Relaxed structures from a DFT study of interstitial C at the 1/2⟨110⟩ 60° dislocation in Rh (Fm-3m)

They can include metastable forms and reference structures, such as a clean host or a free molecule. Learned potentials proposed many of the starting structures, and made any amorphous part.

The defect in the dipole's cell (CRh630), relaxed in PBEsol with the first 417 atoms held:
631
Lattice="40.6923 0 -0.6684 1.2043 26.2167 0.6924 0 0 8.0214" pbc="T T T"
Rh 39.639 9.877 -0.299
Rh 29.058 0.848 -0.168
Rh 25.884 3.016 -0.175
Rh 22.783 5.244 -0.15
Rh 38.204 7.618 -0.202
Rh 35.098 9.699 -0.171
Rh 36.579 11.949 -0.233
Rh 33.527 14.043 -0.163
Rh 33.828 0.95 -0.06
Rh 30.61 3.037 -0.112
Rh 35.337 3.162 -0.056
Rh 27.461 5.187 -0.125
Rh 32.133 5.243 -0.098
Rh 36.815 5.379 -0.078
Rh 24.398 7.395 -0.107
Rh 29.011 7.377 -0.102
Rh 19.806 7.525 -0.113
Rh 33.62 7.463 -0.122
Rh 25.966 9.565 -0.075
Rh 30.534 9.587 -0.102
Rh 32.038 11.811 -0.119
Rh 38.6 1.124 0.007
Rh 40.088 3.338 0.003
Rh 2.021 7.829 0.24
Rh 33.509 24.956 0.602
Rh 0.868 5.543 0.703
Rh 35.343 20.712 0.672
Rh 36.815 22.917 0.705
Rh 38.303 25.131 0.701
Rh 2.701 1.299 0.774
Rh 40.088 20.876 0.786
Rh 41.566 23.092 0.764
Rh 7.524 1.367 0.937
Rh 4.237 3.482 0.891
Rh 40.325 14.306 0.942
Rh 38.699 18.637 0.91
Rh 12.33 1.321 1.006
Rh 9.119 3.534 1.036
Rh 40.47 7.722 1.049
Rh 38.845 12.043 1.031
Rh 37.264 16.377 1.008
Rh 13.991 3.427 1.091
Rh 5.761 5.64 1.101
Rh 37.373 9.78 1.11
Rh 35.793 14.118 1.095
Rh 34.191 18.426 1.138
Rh 31.446 0.884 1.229
Rh 28.246 3.013 1.191
Rh 25.124 5.201 1.198
Rh 29.797 5.202 1.227
Rh 20.435 5.313 1.179
Rh 34.471 5.305 1.249
Rh 15.682 5.508 1.171
Rh 10.679 5.668 1.161
Rh 22.096 7.448 1.227
Rh 26.704 7.371 1.234
Rh 31.317 7.41 1.23
Rh 35.918 7.533 1.186
Rh 17.535 7.624 1.223
Rh 13.092 7.872 1.235
Rh 32.817 9.634 1.207
Rh 34.31 11.87 1.167
Rh 31.266 13.992 1.238
Rh 32.747 16.215 1.195
Rh 36.211 1.033 1.312
Rh 32.972 3.09 1.255
Rh 37.709 3.246 1.306
Rh 39.172 5.462 1.281
Rh 8.712 7.89 1.279
Rh 28.251 9.561 1.252
Rh 14.644 9.988 1.295
Rh 10.167 10.113 1.344
Rh 29.769 11.771 1.255
Rh 4.257 7.856 1.431
Rh 5.706 10.07 1.444
Rh 7.198 12.293 1.428
Rh 11.697 12.292 1.371
Rh 8.709 14.504 1.432
Rh 2.382 25.305 1.436
Rh 2.685 12.212 1.54
Rh 4.172 14.444 1.496
Rh 1.112 16.556 1.548
Rh 5.676 16.668 1.478
Rh 10.244 16.691 1.451
Rh 2.59 18.792 1.498
Rh 7.199 18.879 1.478
Rh 4.077 21.012 1.474
Rh 8.749 21.069 1.501
Rh 5.6 23.218 1.488
Rh 7.151 25.407 1.544
Rh 1.209 9.975 1.613
Rh 10.326 23.24 1.551
Rh 11.919 25.398 1.622
Rh 32.883 20.661 1.745
Rh 34.413 22.821 1.972
Rh 35.906 25.035 1.999
Rh 0.304 1.219 2.051
Rh 1.797 3.434 2.077
Rh 37.731 20.793 2.1
Rh 39.194 23.009 2.075
Rh 40.692 25.222 2.07
Rh 5.11 1.342 2.204
Rh 40.986 18.722 2.196
Rh 9.931 1.367 2.315
Rh 6.673 3.512 2.323
Rh 3.327 5.594 2.303
Rh 41.111 12.137 2.288
Rh 39.531 16.474 2.272
Rh 36.434 18.532 2.334
Rh 11.568 3.517 2.406
Rh 39.639 9.877 2.374
Rh 36.579 11.949 2.441
Rh 38.059 14.212 2.351
Rh 35.003 16.28 2.438
Rh 29.058 0.848 2.506
Rh 25.884 3.016 2.499
Rh 22.783 5.244 2.524
Rh 27.461 5.187 2.549
Rh 18.073 5.403 2.511
Rh 13.223 5.612 2.504
Rh 8.193 5.663 2.482
Rh 38.204 7.618 2.472
Rh 35.098 9.699 2.502
Rh 33.527 14.043 2.511
Rh 33.828 0.95 2.613
Rh 30.61 3.037 2.562
Rh 35.337 3.162 2.617
Rh 32.133 5.243 2.576
Rh 36.815 5.379 2.596
Rh 24.398 7.395 2.567
Rh 29.011 7.377 2.572
Rh 19.806 7.525 2.561
Rh 33.62 7.463 2.552
Rh 15.296 7.746 2.563
Rh 10.905 7.923 2.589
Rh 25.966 9.565 2.599
Rh 30.534 9.587 2.572
Rh 16.886 9.868 2.619
Rh 32.038 11.811 2.554
Rh 38.6 1.124 2.681
Rh 40.088 3.338 2.677
Rh 6.492 7.859 2.666
Rh 7.936 10.096 2.723
Rh 12.404 10.082 2.652
Rh 13.949 12.223 2.691
Rh 9.446 12.31 2.731
Rh 4.946 12.263 2.812
Rh 6.442 14.485 2.795
Rh 10.978 14.492 2.751
Rh 3.393 16.621 2.843
Rh 7.96 16.694 2.798
Rh 4.893 18.845 2.82
Rh 9.506 18.885 2.816
Rh 1.739 20.95 2.801
Rh 6.413 21.054 2.822
Rh 3.238 23.165 2.794
Rh 4.764 25.371 2.82
Rh 2.021 7.829 2.913
Rh 3.464 10.04 2.855
Rh 1.901 14.385 2.884
Rh 11.086 21.055 2.852
Rh 7.963 23.243 2.859
Rh 9.538 25.418 2.928
Rh 35.343 20.712 3.346
Rh 33.509 24.956 3.276
Rh 2.701 1.299 3.447
Rh 0.868 5.543 3.376
Rh 36.815 22.917 3.379
Rh 41.566 23.092 3.438
Rh 38.303 25.131 3.375
Rh 40.088 20.876 3.459
Rh 7.524 1.367 3.611
Rh 4.237 3.482 3.565
Rh 40.325 14.306 3.616
Rh 38.699 18.637 3.584
Rh 12.33 1.321 3.679
Rh 9.119 3.534 3.71
Rh 40.47 7.722 3.722
Rh 38.845 12.043 3.705
Rh 37.264 16.377 3.682
Rh 13.991 3.427 3.765
Rh 15.682 5.508 3.845
Rh 5.761 5.64 3.775
Rh 10.679 5.668 3.835
Rh 37.373 9.78 3.784
Rh 34.31 11.87 3.84
Rh 35.793 14.118 3.769
Rh 34.191 18.426 3.811
Rh 31.446 0.884 3.903
Rh 28.247 3.013 3.864
Rh 32.972 3.09 3.929
Rh 25.124 5.201 3.871
Rh 29.797 5.202 3.901
Rh 20.435 5.313 3.852
Rh 34.471 5.305 3.923
Rh 22.096 7.448 3.901
Rh 26.704 7.371 3.908
Rh 31.317 7.41 3.904
Rh 35.918 7.533 3.86
Rh 17.535 7.624 3.897
Rh 13.092 7.872 3.909
Rh 28.251 9.561 3.926
Rh 32.817 9.634 3.881
Rh 29.769 11.771 3.929
Rh 31.266 13.992 3.912
Rh 32.747 16.215 3.869
Rh 36.211 1.033 3.985
Rh 37.709 3.246 3.98
Rh 39.172 5.462 3.955
Rh 8.712 7.89 3.953
Rh 14.644 9.988 3.969
Rh 10.167 10.113 4.018
Rh 11.697 12.292 4.044
Rh 4.257 7.856 4.105
Rh 5.706 10.07 4.117
Rh 7.198 12.293 4.102
Rh 8.709 14.504 4.106
Rh 10.244 16.691 4.125
Rh 4.077 21.012 4.148
Rh 2.382 25.305 4.11
Rh 2.685 12.212 4.213
Rh 4.172 14.444 4.17
Rh 1.112 16.556 4.222
Rh 5.676 16.668 4.152
Rh 2.59 18.792 4.172
Rh 7.199 18.879 4.152
Rh 8.749 21.069 4.175
Rh 5.6 23.218 4.161
Rh 10.326 23.24 4.225
Rh 7.151 25.407 4.217
Rh 1.209 9.975 4.286
Rh 11.919 25.398 4.295
Rh 32.883 20.661 4.419
Rh 34.413 22.821 4.646
Rh 0.304 1.219 4.725
Rh 39.194 23.009 4.749
Rh 35.906 25.035 4.672
Rh 40.692 25.222 4.744
Rh 1.797 3.434 4.751
Rh 37.731 20.793 4.774
Rh 5.11 1.342 4.877
Rh 39.531 16.474 4.946
Rh 40.986 18.722 4.87
Rh 9.931 1.367 4.989
Rh 6.672 3.512 4.996
Rh 3.327 5.594 4.977
Rh 39.639 9.877 5.048
Rh 41.111 12.137 4.962
Rh 38.059 14.212 5.025
Rh 36.434 18.532 5.008
Rh 11.568 3.517 5.079
Rh 38.204 7.618 5.146
Rh 36.579 11.949 5.114
Rh 35.003 16.28 5.112
Rh 29.058 0.848 5.18
Rh 25.884 3.016 5.173
Rh 30.61 3.037 5.236
Rh 22.783 5.244 5.198
Rh 27.461 5.187 5.223
Rh 32.133 5.243 5.25
Rh 18.073 5.403 5.184
Rh 13.223 5.612 5.177
Rh 8.193 5.663 5.156
Rh 24.398 7.395 5.241
Rh 29.011 7.377 5.246
Rh 19.806 7.525 5.234
Rh 33.62 7.463 5.226
Rh 15.296 7.746 5.237
Rh 30.534 9.587 5.246
Rh 35.098 9.699 5.176
Rh 32.038 11.811 5.228
Rh 33.527 14.043 5.185
Rh 33.828 0.95 5.287
Rh 35.337 3.162 5.291
Rh 40.088 3.338 5.35
Rh 36.815 5.379 5.27
Rh 6.492 7.859 5.34
Rh 10.905 7.923 5.263
Rh 25.966 9.565 5.272
Rh 16.886 9.868 5.293
Rh 12.404 10.082 5.325
Rh 38.6 1.124 5.354
Rh 7.936 10.096 5.397
Rh 13.949 12.223 5.365
Rh 9.446 12.31 5.404
Rh 10.978 14.492 5.425
Rh 3.464 10.04 5.529
Rh 4.946 12.263 5.486
Rh 6.442 14.485 5.469
Rh 3.393 16.621 5.517
Rh 7.96 16.694 5.472
Rh 4.893 18.845 5.494
Rh 9.506 18.885 5.49
Rh 1.739 20.95 5.475
Rh 6.413 21.054 5.496
Rh 11.086 21.055 5.526
Rh 3.238 23.165 5.468
Rh 7.963 23.243 5.533
Rh 4.764 25.371 5.494
Rh 2.021 7.829 5.587
Rh 1.901 14.385 5.557
Rh 9.538 25.418 5.602
Rh 33.509 24.956 5.95
Rh 0.868 5.543 6.05
Rh 35.343 20.712 6.02
Rh 38.303 25.131 6.049
Rh 2.701 1.299 6.121
Rh 40.088 20.876 6.133
Rh 36.815 22.917 6.052
Rh 41.566 23.092 6.112
Rh 4.237 3.482 6.239
Rh 7.524 1.367 6.284
Rh 40.325 14.306 6.29
Rh 38.699 18.637 6.258
Rh 12.33 1.321 6.353
Rh 13.991 3.427 6.438
Rh 9.119 3.534 6.383
Rh 5.761 5.64 6.449
Rh 40.47 7.722 6.396
Rh 38.845 12.043 6.378
Rh 35.793 14.118 6.442
Rh 37.264 16.377 6.356
Rh 28.247 3.013 6.538
Rh 25.124 5.201 6.545
Rh 20.435 5.313 6.526
Rh 15.682 5.508 6.518
Rh 10.679 5.668 6.509
Rh 35.918 7.533 6.533
Rh 37.373 9.78 6.457
Rh 34.31 11.87 6.514
Rh 32.747 16.215 6.543
Rh 34.191 18.426 6.485
Rh 31.446 0.884 6.576
Rh 32.972 3.09 6.603
Rh 29.797 5.202 6.575
Rh 34.471 5.305 6.596
Rh 39.172 5.462 6.629
Rh 22.096 7.448 6.574
Rh 26.704 7.371 6.581
Rh 31.317 7.41 6.577
Rh 17.535 7.624 6.571
Rh 8.712 7.89 6.627
Rh 13.092 7.872 6.583
Rh 28.251 9.561 6.599
Rh 32.817 9.634 6.554
Rh 14.644 9.988 6.643
Rh 29.769 11.771 6.602
Rh 31.266 13.992 6.585
Rh 36.211 1.033 6.659
Rh 37.709 3.246 6.654
Rh 10.167 10.113 6.691
Rh 11.697 12.292 6.718
Rh 4.257 7.856 6.778
Rh 5.706 10.071 6.791
Rh 7.198 12.293 6.775
Rh 4.172 14.444 6.843
Rh 8.709 14.504 6.78
Rh 5.676 16.668 6.826
Rh 10.244 16.691 6.799
Rh 2.59 18.792 6.846
Rh 7.199 18.879 6.826
Rh 4.077 21.012 6.821
Rh 8.749 21.069 6.848
Rh 5.6 23.218 6.835
Rh 2.382 25.305 6.784
Rh 2.685 12.212 6.887
Rh 1.112 16.556 6.895
Rh 10.326 23.24 6.898
Rh 7.151 25.407 6.891
Rh 1.209 9.975 6.96
Rh 11.919 25.398 6.969
Rh 32.883 20.661 7.092
Rh 34.413 22.821 7.319
Rh 35.906 25.035 7.346
Rh 0.304 1.219 7.398
Rh 1.797 3.434 7.424
Rh 37.731 20.793 7.447
Rh 39.194 23.009 7.422
Rh 40.692 25.222 7.417
Rh 40.986 18.722 7.544
Rh 5.11 1.342 7.551
Rh 41.111 12.137 7.635
Rh 39.531 16.474 7.62
Rh 9.931 1.367 7.662
Rh 6.672 3.512 7.67
Rh 3.327 5.594 7.651
Rh 38.059 14.212 7.698
Rh 36.434 18.532 7.681
Rh 11.568 3.517 7.753
Rh 8.193 5.663 7.829
Rh 35.003 16.28 7.785
Rh 18.073 5.403 7.858
Rh 13.223 5.612 7.851
Rh 15.296 7.746 7.911
Rh 10.905 7.924 7.936
Rh 6.492 7.859 8.014
Rh 16.886 9.868 7.967
Rh 12.404 10.082 7.999
Rh 13.949 12.223 8.038
Rh 7.936 10.096 8.07
Rh 9.446 12.31 8.078
Rh 6.442 14.485 8.143
Rh 10.978 14.492 8.1
Rh 7.96 16.694 8.146
Rh 1.739 20.95 8.149
Rh 3.238 23.165 8.142
Rh 3.464 10.04 8.202
Rh 4.946 12.263 8.16
Rh 1.901 14.385 8.232
Rh 3.393 16.621 8.191
Rh 4.893 18.845 8.168
Rh 9.506 18.885 8.164
Rh 6.413 21.054 8.171
Rh 11.086 21.055 8.2
Rh 7.963 23.243 8.207
Rh 4.764 25.371 8.168
Rh 9.538 25.418 8.276
Rh 19.521 1.014 -0.281
Rh 24.292 0.86 -0.245
Rh 21.157 3.116 -0.21
Rh 21.406 9.665 -0.066
Rh 27.503 11.748 -0.057
Rh 29.016 13.96 -0.053
Rh 22.965 11.806 -0.027
Rh 24.518 13.951 0.007
Rh 26.054 16.131 0.031
Rh 27.515 18.361 0.095
Rh 23.136 18.363 0.163
Rh 25.562 20.592 0.218
Rh 20.493 20.778 0.236
Rh 30.455 20.616 0.274
Rh 27.106 22.727 0.346
Rh 22.222 22.838 0.288
Rh 23.888 24.935 0.374
Rh 28.691 24.893 0.441
Rh 31.977 22.774 0.485
Rh 17.125 1.128 1.041
Rh 26.673 0.839 1.122
Rh 21.91 0.917 1.072
Rh 23.523 3.051 1.142
Rh 18.779 3.209 1.115
Rh 23.684 9.596 1.267
Rh 19.139 9.756 1.275
Rh 25.236 11.756 1.298
Rh 20.7 11.894 1.319
Rh 16.197 12.118 1.341
Rh 26.769 13.939 1.318
Rh 28.282 16.156 1.325
Rh 22.26 14.029 1.359
Rh 17.764 14.254 1.383
Rh 13.246 14.442 1.402
Rh 23.815 16.157 1.394
Rh 19.324 16.389 1.428
Rh 14.803 16.589 1.442
Rh 29.731 18.394 1.38
Rh 25.325 18.332 1.455
Rh 20.917 18.526 1.488
Rh 16.399 18.729 1.49
Rh 11.808 18.86 1.483
Rh 22.953 20.632 1.548
Rh 18.114 20.858 1.544
Rh 13.415 21.012 1.528
Rh 28.034 20.592 1.568
Rh 19.804 22.964 1.612
Rh 15.044 23.144 1.588
Rh 24.643 22.731 1.65
Rh 29.546 22.748 1.727
Rh 26.281 24.889 1.737
Rh 21.482 25.031 1.688
Rh 16.681 25.255 1.66
Rh 31.103 24.915 1.846
Rh 24.291 0.86 2.428
Rh 19.522 1.014 2.391
Rh 14.729 1.231 2.364
Rh 16.39 3.317 2.441
Rh 21.157 3.116 2.464
Rh 21.406 9.665 2.607
Rh 27.503 11.748 2.618
Rh 22.965 11.806 2.646
Rh 29.016 13.96 2.622
Rh 30.508 16.183 2.606
Rh 31.959 18.399 2.619
Rh 18.445 12 2.666
Rh 24.518 13.952 2.675
Rh 20.011 14.136 2.707
Rh 15.509 14.359 2.73
Rh 26.054 16.132 2.701
Rh 21.565 16.264 2.753
Rh 17.07 16.496 2.774
Rh 12.526 16.654 2.783
Rh 23.139 18.354 2.778
Rh 27.515 18.362 2.765
Rh 18.672 18.633 2.832
Rh 14.107 18.807 2.824
Rh 25.572 20.588 2.886
Rh 30.455 20.615 2.948
Rh 20.491 20.771 2.864
Rh 15.757 20.945 2.871
Rh 17.415 23.061 2.936
Rh 12.684 23.207 2.909
Rh 27.109 22.727 3.016
Rh 22.218 22.837 2.966
Rh 23.885 24.935 3.047
Rh 19.069 25.156 3.008
Rh 14.297 25.341 2.98
Rh 28.692 24.893 3.113
Rh 31.977 22.774 3.158
Rh 21.909 0.919 3.745
Rh 17.126 1.125 3.714
Rh 26.674 0.841 3.795
Rh 23.523 3.051 3.815
Rh 18.78 3.208 3.789
Rh 23.683 9.598 3.941
Rh 19.138 9.755 3.948
Rh 25.235 11.758 3.972
Rh 20.699 11.891 3.992
Rh 16.197 12.117 4.014
Rh 26.767 13.941 3.992
Rh 22.263 14.021 4.028
Rh 28.278 16.156 4
Rh 17.762 14.25 4.056
Rh 13.246 14.442 4.076
Rh 23.813 16.144 4.054
Rh 19.322 16.381 4.107
Rh 14.802 16.588 4.116
Rh 25.33 18.325 4.111
Rh 29.726 18.394 4.055
Rh 20.912 18.505 4.136
Rh 16.392 18.73 4.16
Rh 11.809 18.859 4.157
Rh 28.034 20.594 4.241
Rh 23.062 20.671 4.174
Rh 18.087 20.852 4.202
Rh 13.419 21.012 4.201
Rh 24.679 22.752 4.332
Rh 19.805 22.976 4.268
Rh 15.047 23.144 4.262
Rh 16.681 25.253 4.334
Rh 29.547 22.749 4.401
Rh 26.29 24.897 4.41
Rh 21.476 25.038 4.362
Rh 31.104 24.915 4.52
Rh 14.729 1.23 5.037
Rh 24.291 0.861 5.102
Rh 19.522 1.013 5.066
Rh 21.157 3.116 5.138
Rh 16.39 3.317 5.115
Rh 21.405 9.664 5.281
Rh 27.503 11.749 5.291
Rh 22.964 11.807 5.321
Rh 18.445 11.997 5.34
Rh 29.015 13.96 5.295
Rh 30.508 16.183 5.279
Rh 31.958 18.399 5.292
Rh 24.517 13.952 5.352
Rh 20.009 14.126 5.381
Rh 15.508 14.358 5.404
Rh 26.046 16.137 5.378
Rh 21.567 16.218 5.422
Rh 17.067 16.494 5.448
Rh 27.509 18.364 5.441
Rh 12.526 16.654 5.456
Rh 23.206 18.294 5.469
Rh 18.641 18.621 5.501
Rh 14.107 18.807 5.498
C 21.932 19.753 5.546
Rh 15.753 20.945 5.547
Rh 25.595 20.585 5.562
Rh 30.453 20.615 5.622
Rh 20.346 20.838 5.566
Rh 22.223 22.862 5.64
Rh 17.418 23.057 5.611
Rh 12.684 23.207 5.583
Rh 27.114 22.733 5.691
Rh 23.887 24.94 5.721
Rh 19.07 25.154 5.684
Rh 14.297 25.341 5.654
Rh 31.976 22.774 5.832
Rh 28.695 24.895 5.788
Rh 21.909 0.918 6.42
Rh 17.126 1.124 6.388
Rh 26.675 0.842 6.47
Rh 23.523 3.051 6.49
Rh 18.78 3.208 6.462
Rh 23.683 9.598 6.614
Rh 19.138 9.755 6.623
Rh 25.235 11.758 6.645
Rh 20.7 11.89 6.668
Rh 16.197 12.117 6.689
Rh 26.767 13.941 6.665
Rh 22.263 14.019 6.708
Rh 17.762 14.25 6.731
Rh 28.278 16.156 6.672
Rh 29.727 18.393 6.727
Rh 13.246 14.442 6.75
Rh 23.811 16.144 6.757
Rh 19.323 16.38 6.77
Rh 14.802 16.588 6.79
Rh 25.327 18.329 6.823
Rh 16.391 18.73 6.841
Rh 11.809 18.859 6.831
Rh 20.905 18.507 6.863
Rh 28.031 20.594 6.917
Rh 23.056 20.676 6.946
Rh 18.083 20.853 6.908
Rh 13.419 21.012 6.876
Rh 15.047 23.144 6.936
Rh 24.68 22.757 6.995
Rh 19.803 22.973 6.975
Rh 21.476 25.038 7.038
Rh 16.681 25.253 7.007
Rh 29.546 22.748 7.076
Rh 26.292 24.899 7.087
Rh 31.103 24.915 7.194
Rh 14.729 1.231 7.711
Rh 16.39 3.318 7.788
Rh 18.446 12 8.014
Rh 30.508 16.183 7.953
Rh 31.959 18.399 7.965
Rh 20.011 14.136 8.056
Rh 15.509 14.36 8.078
Rh 21.566 16.265 8.098
Rh 17.07 16.496 8.122
Rh 12.526 16.654 8.131
Rh 18.669 18.635 8.173
Rh 14.107 18.807 8.172
Rh 15.756 20.946 8.225
Rh 17.415 23.06 8.288
Rh 12.684 23.207 8.256
Rh 14.297 25.341 8.328
Rh 19.071 25.154 8.359

The defect in the perfect supercell (CRh243), relaxed in PBEsol with the first 33 atoms held:
244
Lattice="20.8401 0 1.3369 11.5778 19.6482 1.3369 0 0 8.0214" pbc="T T T"
Rh 5.403 4.366 1.337
Rh 6.947 6.549 1.337
Rh 14.665 10.916 1.337
Rh 4.631 6.549 2.674
Rh 23.156 6.549 2.674
Rh 10.806 8.733 2.674
Rh 20.068 8.733 2.674
Rh 16.981 10.916 2.674
Rh 5.403 4.366 4.011
Rh 6.947 6.549 4.011
Rh 22.384 8.733 4.011
Rh 14.665 10.916 4.011
Rh 19.296 10.916 4.011
Rh 16.209 13.099 4.011
Rh 4.631 6.549 5.348
Rh 23.156 6.549 5.348
Rh 10.806 8.733 5.348
Rh 20.068 8.733 5.348
Rh 16.981 10.916 5.348
Rh 5.403 4.366 6.685
Rh 6.947 6.549 6.685
Rh 22.384 8.733 6.685
Rh 14.665 10.916 6.685
Rh 19.296 10.916 6.685
Rh 16.209 13.099 6.685
Rh 4.631 6.549 8.021
Rh 23.156 6.549 8.021
Rh 10.806 8.733 8.021
Rh 20.068 8.733 8.021
Rh 16.981 10.916 8.021
Rh 22.384 8.733 9.358
Rh 19.296 10.916 9.358
Rh 16.209 13.099 9.358
Rh 0.015 0.003 0.004
Rh 2.323 0.001 1.337
Rh 6.943 0.001 1.337
Rh 11.56 -0.001 1.346
Rh 3.861 2.184 1.338
Rh 8.488 2.185 1.337
Rh 13.117 2.202 1.346
Rh 17.765 2.201 1.334
Rh 10.032 4.369 1.338
Rh 14.663 4.383 1.341
Rh 11.576 6.554 1.337
Rh 16.209 6.556 1.337
Rh 8.491 8.729 1.337
Rh 13.121 8.736 1.337
Rh 10.036 10.911 1.337
Rh 11.58 13.097 1.336
Rh 13.125 15.28 1.336
Rh 16.249 0.061 1.401
Rh 0.01 0.003 2.674
Rh 4.633 0 2.674
Rh 9.253 0.002 2.674
Rh 13.866 0.02 2.702
Rh 18.544 0 2.675
Rh 1.548 2.184 2.674
Rh 6.175 2.184 2.674
Rh 10.798 2.189 2.675
Rh 15.431 2.204 2.676
Rh 20.075 2.189 2.676
Rh 3.089 4.367 2.674
Rh 7.717 4.367 2.674
Rh 12.345 4.377 2.675
Rh 16.984 4.376 2.676
Rh 21.615 4.368 2.675
Rh 9.262 6.549 2.674
Rh 13.891 6.558 2.674
Rh 18.526 6.553 2.674
Rh 6.175 8.729 2.674
Rh 15.437 8.736 2.674
Rh 24.699 8.73 2.674
Rh 7.721 10.907 2.674
Rh 12.35 10.916 2.674
Rh 21.61 10.913 2.674
Rh 26.243 10.909 2.674
Rh 9.267 13.09 2.673
Rh 13.895 13.098 2.673
Rh 18.523 13.098 2.674
Rh 23.151 13.091 2.675
Rh 27.79 13.083 2.677
Rh 10.814 15.276 2.674
Rh 15.438 15.282 2.674
Rh 20.063 15.28 2.674
Rh 24.687 15.263 2.67
Rh 29.335 15.265 2.68
Rh 26.201 17.405 2.737
Rh 12.36 17.463 2.674
Rh 16.98 17.465 2.673
Rh 21.597 17.463 2.677
Rh 30.893 17.467 2.68
Rh 2.322 0.001 4.011
Rh 6.942 0 4.011
Rh 11.559 0.003 4.012
Rh 3.861 2.183 4.011
Rh 8.486 2.185 4.012
Rh 13.112 2.201 4.012
Rh 17.756 2.188 4.011
Rh 10.032 4.37 4.011
Rh 14.664 4.378 4.011
Rh 19.299 4.37 4.011
Rh 11.575 6.556 4.011
Rh 16.208 6.555 4.011
Rh 20.841 6.551 4.011
Rh 8.492 8.728 4.011
Rh 13.12 8.737 4.011
Rh 17.753 8.735 4.011
Rh 10.037 10.91 4.011
Rh 23.927 10.912 4.011
Rh 11.58 13.096 4.01
Rh 20.837 13.097 4.011
Rh 25.469 13.09 4.012
Rh 13.126 15.281 4.01
Rh 17.751 15.282 4.011
Rh 22.377 15.277 4.012
Rh 27.021 15.261 4.012
Rh 28.585 17.447 4.037
Rh 14.67 17.465 4.011
Rh 19.29 17.465 4.011
Rh 23.908 17.465 4.013
Rh 0.015 0.003 5.345
Rh 4.631 0 5.348
Rh 9.252 0.002 5.348
Rh 13.868 0.019 5.322
Rh 18.544 0 5.345
Rh 1.549 2.185 5.348
Rh 6.174 2.183 5.348
Rh 10.798 2.189 5.348
Rh 15.431 2.204 5.347
Rh 20.076 2.188 5.346
Rh 3.089 4.367 5.348
Rh 7.717 4.367 5.348
Rh 12.345 4.376 5.348
Rh 16.984 4.376 5.346
Rh 21.615 4.369 5.348
Rh 9.262 6.549 5.348
Rh 13.891 6.558 5.348
Rh 18.526 6.553 5.348
Rh 6.176 8.73 5.348
Rh 15.437 8.736 5.348
Rh 24.699 8.73 5.348
Rh 7.721 10.907 5.348
Rh 12.35 10.916 5.348
Rh 21.611 10.915 5.348
Rh 26.244 10.91 5.348
Rh 9.267 13.089 5.347
Rh 13.895 13.098 5.348
Rh 18.523 13.098 5.348
Rh 23.153 13.095 5.347
Rh 27.788 13.088 5.347
Rh 10.814 15.276 5.347
Rh 15.438 15.281 5.348
Rh 20.064 15.281 5.348
Rh 24.696 15.277 5.347
Rh 29.34 15.265 5.347
Rh 12.359 17.463 5.347
Rh 16.979 17.465 5.348
Rh 21.602 17.462 5.348
Rh 26.246 17.469 5.348
Rh 30.893 17.462 5.347
Rh 27.784 19.644 5.348
Rh 16.251 0.06 6.621
Rh 2.321 0.001 6.685
Rh 6.943 0 6.685
Rh 11.559 -0.001 6.678
Rh 3.861 2.184 6.685
Rh 8.487 2.185 6.686
Rh 13.117 2.201 6.678
Rh 17.765 2.202 6.689
Rh 10.032 4.369 6.686
Rh 14.663 4.383 6.682
Rh 19.301 4.374 6.684
Rh 11.576 6.554 6.685
Rh 16.209 6.556 6.684
Rh 20.842 6.553 6.685
Rh 8.491 8.729 6.685
Rh 13.121 8.736 6.685
Rh 17.753 8.735 6.685
Rh 10.036 10.912 6.685
Rh 23.926 10.912 6.684
Rh 11.58 13.097 6.684
Rh 20.837 13.097 6.684
Rh 25.468 13.089 6.682
Rh 13.124 15.28 6.685
Rh 17.751 15.282 6.684
Rh 22.377 15.276 6.683
Rh 27.022 15.262 6.682
Rh 28.586 17.445 6.656
Rh 14.669 17.464 6.685
Rh 19.289 17.465 6.684
Rh 23.908 17.466 6.683
Rh 4.632 0.001 8.021
Rh 9.253 0.002 8.022
Rh 18.573 0.017 8.021
Rh 13.812 0.059 8.024
Rh 1.549 2.185 8.022
Rh 6.174 2.184 8.022
Rh 10.801 2.187 8.022
Rh 15.438 2.237 8.022
Rh 20.08 2.193 8.022
Rh 3.089 4.367 8.022
Rh 7.717 4.367 8.022
Rh 12.345 4.376 8.022
Rh 16.986 4.381 8.022
Rh 21.616 4.37 8.022
Rh 9.261 6.55 8.022
Rh 13.892 6.557 8.021
Rh 18.526 6.554 8.021
Rh 6.175 8.729 8.022
Rh 15.437 8.736 8.021
Rh 24.7 8.731 8.021
Rh 7.72 10.908 8.022
Rh 12.351 10.916 8.021
Rh 21.61 10.913 8.021
Rh 26.243 10.909 8.021
Rh 9.267 13.089 8.021
Rh 13.895 13.098 8.021
Rh 18.523 13.098 8.021
Rh 23.151 13.092 8.02
Rh 27.789 13.083 8.018
Rh 10.811 15.278 8.021
Rh 15.438 15.281 8.021
Rh 20.063 15.28 8.021
Rh 24.687 15.264 8.025
Rh 29.335 15.264 8.013
Rh 26.203 17.405 7.957
Rh 12.359 17.463 8.021
Rh 16.98 17.465 8.022
Rh 21.597 17.462 8.018
Rh 30.892 17.466 8.013
Rh 19.301 4.373 9.36
Rh 20.842 6.552 9.359
Rh 17.753 8.734 9.359
Rh 23.926 10.911 9.358
Rh 20.836 13.096 9.358
Rh 25.466 13.084 9.358
Rh 27.015 15.229 9.358
Rh 17.751 15.281 9.358
Rh 22.372 15.272 9.358
Rh 23.879 17.448 9.359
Rh 28.64 17.407 9.356
Rh 14.669 17.465 9.358
Rh 19.291 17.465 9.358
C 27.015 18.557 9.358
